Relaxed structures: P63/mmc Ta2GaC(0001) on I4/mcm Hf2Si(101)

10 cells of Ta2GaC(0001) on 3 of Hf2Si(101), with [5-4-10] along [10-1]; the film is strained by +3.0% and −4.6% in the plane and +0.7% along its normal. The learned potential PET-MAD placed the film on the substrate, for up to three pairs of terminations. DFT then relaxed up to 6 Å on each side of the interface, with the rest of the substrate held and the rest of the film rigid, and the same atoms of each slab alone.

The interface (20 C, 20 Ga, 36 Hf, 18 Si and 40 Ta atoms), relaxed in r2SCAN+rVV10:
134
Lattice="6.5492 5.1422 0 -9.3309 5.1422 0 0 0 38.4" pbc="T T F"
Hf -6.313 4.702 7.068
Hf -1.02 4.702 7.068
Hf 4.273 4.702 7.068
Si -8.929 5.378 7.215
Si -3.636 5.378 7.215
Si 1.657 5.378 7.215
Hf -3.607 2.634 7.771
Hf 1.686 2.634 7.771
Hf -2.351 7.776 7.771
Hf -1.017 2.051 8.924
Hf -5.054 7.193 8.924
Hf 0.239 7.193 8.924
Si -4.921 4.44 9.359
Si 0.373 4.44 9.359
Si -3.665 9.582 9.359
Hf -7.561 5.218 9.702
Hf -2.268 5.218 9.702
Hf 3.025 5.218 9.702
Hf -3.547 2.679 10.989
Hf 1.747 2.679 10.989
Hf -2.291 7.821 10.989
Si -6.191 3.45 11.36
Si -0.897 3.45 11.36
Si 4.396 3.45 11.36
Hf -0.774 0.694 11.76
Hf -4.811 5.836 11.76
Hf 0.482 5.836 11.76
Hf -7.569 5.209 13.044
Hf -2.274 5.219 13.028
Hf 3.014 5.201 13.014
Si -2.159 2.461 13.393
Si -6.196 7.598 13.407
Si -0.904 7.611 13.429
Hf -4.815 3.243 13.762
Hf 0.492 3.241 13.763
Hf -3.55 8.385 13.777
Hf -0.73 0.695 15.04
Hf -4.781 5.82 15.036
Hf 0.517 5.834 15.062
Si 3.146 6.646 15.325
Si 1.902 1.515 15.403
Si -2.161 6.668 15.422
Hf -2.029 3.889 15.779
Hf 3.315 3.891 15.787
Hf -0.751 9.028 15.898
Hf -4.74 3.06 17.161
Hf 0.516 3.168 17.206
Hf -3.496 8.381 17.182
Hf -2.06 1.26 17.553
Si -3.443 5.493 17.552
Hf -0.732 6.105 17.612
Hf -5.922 6.404 17.581
Si 0.602 0.555 17.676
Si 1.938 5.418 17.677
Ta -2.229 4.26 19.677
Ta 4.011 4.261 19.697
Ta -5.447 4.329 19.847
Ta -3.773 6.865 19.831
Ta 2.578 6.882 19.849
Ta -0.739 1.739 19.944
Ta -2.072 9.415 19.857
Ta 0.874 4.357 19.959
Ta -7.031 6.901 19.98
Ta -0.556 6.971 20.091
C -2.342 2.585 21.088
C -7.027 5.145 21.137
C -3.822 5.129 21.06
C 2.538 5.148 21.112
C 5.663 5.111 21.072
C -5.343 7.726 21.086
C 0.797 2.613 21.207
C -0.696 5.165 21.164
C -2.212 7.712 21.152
C 1.086 7.763 21.168
Ta -3.89 3.433 22.35
Ta 4.119 5.978 22.337
Ta -3.749 8.559 22.349
Ta 0.734 0.822 22.387
Ta -0.775 3.43 22.385
Ta 2.452 3.433 22.388
Ta -5.399 5.985 22.354
Ta -2.265 5.969 22.359
Ta 0.973 6.001 22.413
Ta -0.549 8.571 22.422
Ga -0.843 1.653 24.541
Ga -5.508 4.224 24.541
Ga -2.332 4.224 24.541
Ga 0.844 4.224 24.541
Ga 4.02 4.224 24.541
Ga -6.998 6.795 24.541
Ga -3.822 6.795 24.541
Ga -0.646 6.795 24.541
Ga 2.53 6.795 24.541
Ga -2.135 9.366 24.541
Ta 0.746 0.854 26.697
Ta -3.92 3.425 26.697
Ta -0.744 3.425 26.697
Ta 2.432 3.425 26.697
Ta -5.409 5.996 26.697
Ta -2.233 5.996 26.697
Ta 0.943 5.996 26.697
Ta 4.119 5.996 26.697
Ta -3.723 8.567 26.697
Ta -0.546 8.567 26.697
C -2.357 2.585 27.96
C 0.819 2.585 27.96
C -7.022 5.156 27.96
C -3.846 5.156 27.96
C -0.67 5.156 27.96
C 2.506 5.156 27.96
C 5.682 5.156 27.96
C -5.336 7.727 27.96
C -2.16 7.727 27.96
C 1.016 7.727 27.96
Ta -0.788 1.747 29.213
Ta -5.454 4.318 29.213
Ta -2.278 4.318 29.213
Ta 0.898 4.318 29.213
Ta 4.074 4.318 29.213
Ta -6.943 6.889 29.213
Ta -3.767 6.889 29.213
Ta -0.591 6.889 29.213
Ta 2.585 6.889 29.213
Ta -2.081 9.46 29.213
Ga 0.777 0.894 31.359
Ga -3.889 3.465 31.359
Ga -0.713 3.465 31.359
Ga 2.464 3.465 31.359
Ga -5.378 6.036 31.359
Ga -2.202 6.036 31.359
Ga 0.974 6.036 31.359
Ga 4.15 6.036 31.359
Ga -3.691 8.607 31.359
Ga -0.515 8.607 31.359

The strained slab of P63/mmc Ta2GaC(0001) alone (20 C, 20 Ga and 40 Ta atoms), relaxed in r2SCAN+rVV10:
80
Lattice="6.5492 5.1422 0 -9.3309 5.1422 0 0 0 25.6" pbc="T T F"
Ta -0.728 1.754 7.115
Ta -5.394 4.325 7.115
Ta -2.218 4.325 7.115
Ta 0.958 4.325 7.115
Ta 4.134 4.325 7.115
Ta -6.883 6.896 7.115
Ta -3.707 6.896 7.115
Ta -0.531 6.896 7.115
Ta 2.645 6.896 7.115
Ta -2.021 9.467 7.115
C -2.297 2.592 8.307
C 0.879 2.592 8.307
C -6.962 5.163 8.307
C -3.786 5.163 8.307
C -0.61 5.163 8.307
C 2.566 5.163 8.307
C 5.742 5.163 8.307
C -5.276 7.734 8.307
C -2.099 7.734 8.307
C 1.077 7.734 8.307
Ta 0.801 0.861 9.557
Ta -3.865 3.432 9.557
Ta -0.689 3.432 9.557
Ta 2.487 3.432 9.557
Ta -5.354 6.003 9.557
Ta -2.178 6.003 9.557
Ta 0.998 6.003 9.557
Ta 4.174 6.003 9.557
Ta -3.667 8.575 9.557
Ta -0.491 8.575 9.557
Ga -0.78 1.666 11.733
Ga -5.446 4.237 11.733
Ga -2.27 4.237 11.733
Ga 0.906 4.237 11.733
Ga 4.082 4.237 11.733
Ga -6.935 6.808 11.733
Ga -3.759 6.808 11.733
Ga -0.583 6.808 11.733
Ga 2.593 6.808 11.733
Ga -2.073 9.38 11.733
Ta 0.808 0.867 13.889
Ta -3.857 3.438 13.889
Ta -0.681 3.438 13.889
Ta 2.495 3.438 13.889
Ta -5.347 6.009 13.889
Ta -2.17 6.009 13.889
Ta 1.005 6.009 13.889
Ta 4.181 6.009 13.889
Ta -3.66 8.58 13.889
Ta -0.484 8.58 13.889
C -2.294 2.598 15.152
C 0.882 2.598 15.152
C -6.96 5.169 15.152
C -3.784 5.169 15.152
C -0.608 5.169 15.152
C 2.568 5.169 15.152
C 5.744 5.169 15.152
C -5.273 7.74 15.152
C -2.097 7.74 15.152
C 1.079 7.74 15.152
Ta -0.726 1.76 16.404
Ta -5.391 4.331 16.404
Ta -2.215 4.331 16.404
Ta 0.961 4.331 16.404
Ta 4.137 4.331 16.404
Ta -6.881 6.902 16.404
Ta -3.705 6.902 16.404
Ta -0.529 6.902 16.404
Ta 2.647 6.902 16.404
Ta -2.018 9.473 16.404
Ga 0.839 0.907 18.55
Ga -3.826 3.478 18.55
Ga -0.65 3.478 18.55
Ga 2.526 3.478 18.55
Ga -5.316 6.05 18.55
Ga -2.139 6.05 18.55
Ga 1.036 6.05 18.55
Ga 4.213 6.05 18.55
Ga -3.629 8.621 18.55
Ga -0.453 8.621 18.55

The interface (20 C, 20 Ga, 36 Hf, 18 Si and 40 Ta atoms), relaxed in r2SCAN+rVV10:
134
Lattice="6.5492 5.1422 0 -9.3309 5.1422 0 0 0 38.4" pbc="T T F"
Hf -6.313 4.702 7.274
Hf -1.02 4.702 7.274
Hf 4.273 4.702 7.274
Si -8.929 5.378 7.422
Si -3.636 5.378 7.422
Si 1.657 5.378 7.422
Hf -3.607 2.634 7.977
Hf 1.686 2.634 7.977
Hf -2.351 7.776 7.977
Hf -1.017 2.051 9.13
Hf -5.054 7.193 9.13
Hf 0.239 7.193 9.13
Si -4.921 4.44 9.565
Si 0.373 4.44 9.565
Si -3.665 9.582 9.565
Hf -7.561 5.218 9.908
Hf -2.268 5.218 9.908
Hf 3.025 5.218 9.908
Hf -3.547 2.679 11.195
Hf 1.747 2.679 11.195
Hf -2.291 7.821 11.195
Si -6.191 3.45 11.566
Si -0.897 3.45 11.566
Si 4.396 3.45 11.566
Hf -0.774 0.694 11.966
Hf -4.811 5.836 11.966
Hf 0.482 5.836 11.966
Hf -7.571 5.211 13.216
Hf -2.268 5.214 13.231
Hf 3.011 5.214 13.223
Si -2.157 2.462 13.595
Si 3.13 2.458 13.589
Si -0.894 7.605 13.593
Hf -4.812 3.224 13.976
Hf 0.485 3.232 13.987
Hf -3.543 8.363 13.979
Hf -0.784 0.699 15.246
Hf -4.809 5.843 15.231
Hf 0.466 5.858 15.252
Si -7.446 6.611 15.617
Si 3.128 6.614 15.609
Si -2.127 6.586 15.66
Hf -2.018 3.836 16.002
Hf 3.253 3.864 15.95
Hf -0.785 8.987 15.986
Hf -4.794 3.201 17.232
Hf -3.501 8.338 17.229
Hf 0.53 3.139 17.365
Si -3.428 5.596 17.536
Si -8.74 5.599 17.575
Si 1.79 5.588 17.571
Hf -2.093 1.231 18.003
Hf -6.031 6.33 17.953
Hf -0.813 6.41 18.186
Ga 3.49 3.881 18.764
Ga -2.006 3.951 18.985
Ga -0.771 9.069 19.001
Ga -4.901 4.492 19.729
Ga -3.554 6.891 19.676
Ga 2.238 7.063 19.658
Ga -3.397 9.599 19.674
Ga 0.675 4.684 19.784
Ga -0.545 2.046 19.912
Ga 1.955 2.318 19.853
Ta -7.175 5.476 21.725
Ta -2.284 8.073 21.738
Ta -2.519 2.911 21.758
Ta -0.891 5.467 21.783
Ta 2.377 5.46 21.827
Ta 0.83 8.036 21.816
Ta -5.467 8.083 21.789
Ta -3.989 5.509 21.929
Ta 0.669 2.946 22.016
Ta 5.526 5.517 21.959
C -4.093 3.73 23.049
C -5.591 6.332 23.036
C 0.773 6.299 23.016
C -0.702 8.905 23.037
C 0.617 1.166 23.114
C -0.949 3.781 23.101
C 2.329 3.76 23.119
C -2.377 6.359 23.07
C 3.942 6.354 23.094
C -3.862 8.879 23.078
Ta 2.223 2.014 24.327
Ta -5.659 4.594 24.3
Ta -2.483 4.596 24.329
Ta 0.715 4.624 24.345
Ta 3.895 4.599 24.337
Ta -3.954 7.172 24.332
Ta -0.785 7.159 24.295
Ta 2.377 7.165 24.308
Ta -2.246 9.715 24.318
Ta -0.996 2.043 24.351
Ga -2.563 2.828 26.486
Ga 0.613 2.828 26.486
Ga -7.229 5.399 26.486
Ga -4.053 5.399 26.486
Ga -0.877 5.399 26.486
Ga 2.299 5.399 26.486
Ga 5.475 5.399 26.486
Ga -5.542 7.97 26.486
Ga -2.366 7.97 26.486
Ga 0.81 7.97 26.486
Ta -0.982 2.032 28.622
Ta 2.194 2.032 28.622
Ta -5.647 4.603 28.622
Ta -2.471 4.603 28.622
Ta 0.704 4.603 28.622
Ta 3.88 4.603 28.622
Ta -3.961 7.174 28.622
Ta -0.785 7.174 28.622
Ta 2.391 7.174 28.622
Ta -2.274 9.745 28.622
C 0.585 1.189 29.886
C -4.08 3.76 29.886
C -0.904 3.76 29.886
C 2.272 3.76 29.886
C -5.569 6.331 29.886
C -2.393 6.331 29.886
C 0.783 6.331 29.886
C 3.958 6.331 29.886
C -3.883 8.903 29.886
C -0.707 8.903 29.886
Ta -2.522 2.905 31.165
Ta 0.654 2.905 31.165
Ta -7.187 5.477 31.165
Ta -4.011 5.477 31.165
Ta -0.835 5.477 31.165
Ta 2.341 5.477 31.165
Ta 5.517 5.477 31.165
Ta -5.501 8.048 31.165
Ta -2.325 8.048 31.165
Ta 0.851 8.048 31.165

The strained slab of P63/mmc Ta2GaC(0001) alone (20 C, 20 Ga and 40 Ta atoms), relaxed in r2SCAN+rVV10:
80
Lattice="6.5492 5.1422 0 -9.3309 5.1422 0 0 0 25.6" pbc="T T F"
Ga -0.744 2.069 7.035
Ga 2.434 2.068 7.035
Ga -5.691 4.638 6.993
Ga -2.513 4.641 6.994
Ga 0.66 4.641 6.993
Ga 3.836 4.64 6.992
Ga -3.72 7.208 7.035
Ga -0.549 7.212 7.035
Ga 2.63 7.211 7.035
Ga -2.314 9.783 6.994
Ta -2.432 2.914 9.238
Ta 0.744 2.914 9.238
Ta -7.125 5.485 9.244
Ta -3.95 5.485 9.244
Ta -0.774 5.485 9.244
Ta 2.402 5.485 9.244
Ta 5.579 5.485 9.243
Ta -5.411 8.056 9.238
Ta -2.235 8.056 9.239
Ta 0.941 8.056 9.238
C 0.637 1.178 10.474
C -4.016 3.745 10.474
C -0.84 3.745 10.474
C 2.336 3.745 10.473
C -5.518 6.32 10.474
C -2.342 6.32 10.474
C 0.834 6.32 10.474
C 4.01 6.32 10.474
C -3.819 8.888 10.473
C -0.643 8.888 10.474
Ta -0.926 2.014 11.722
Ta 2.25 2.014 11.722
Ta -5.59 4.587 11.721
Ta -2.414 4.586 11.721
Ta 0.762 4.587 11.721
Ta 3.938 4.587 11.72
Ta -3.905 7.156 11.722
Ta -0.729 7.156 11.722
Ta 2.447 7.156 11.722
Ta -2.217 9.729 11.721
Ga -2.509 2.813 13.877
Ga 0.667 2.813 13.877
Ga -7.175 5.384 13.877
Ga -3.998 5.384 13.877
Ga -0.823 5.384 13.877
Ga 2.354 5.384 13.877
Ga 5.53 5.384 13.877
Ga -5.488 7.955 13.877
Ga -2.312 7.955 13.877
Ga 0.864 7.955 13.877
Ta -0.928 2.017 16.013
Ta 2.248 2.017 16.013
Ta -5.593 4.588 16.013
Ta -2.417 4.588 16.013
Ta 0.759 4.588 16.013
Ta 3.935 4.588 16.013
Ta -3.907 7.159 16.013
Ta -0.731 7.159 16.013
Ta 2.445 7.159 16.013
Ta -2.22 9.73 16.013
C 0.64 1.174 17.277
C -4.026 3.745 17.277
C -0.85 3.745 17.277
C 2.326 3.745 17.277
C -5.515 6.316 17.277
C -2.339 6.316 17.277
C 0.837 6.316 17.277
C 4.013 6.316 17.277
C -3.829 8.888 17.277
C -0.653 8.888 17.277
Ta -2.467 2.89 18.555
Ta 0.709 2.89 18.555
Ta -7.133 5.462 18.555
Ta -3.957 5.462 18.555
Ta -0.781 5.462 18.555
Ta 2.395 5.462 18.555
Ta 5.571 5.462 18.555
Ta -5.446 8.033 18.555
Ta -2.27 8.033 18.555
Ta 0.906 8.033 18.555
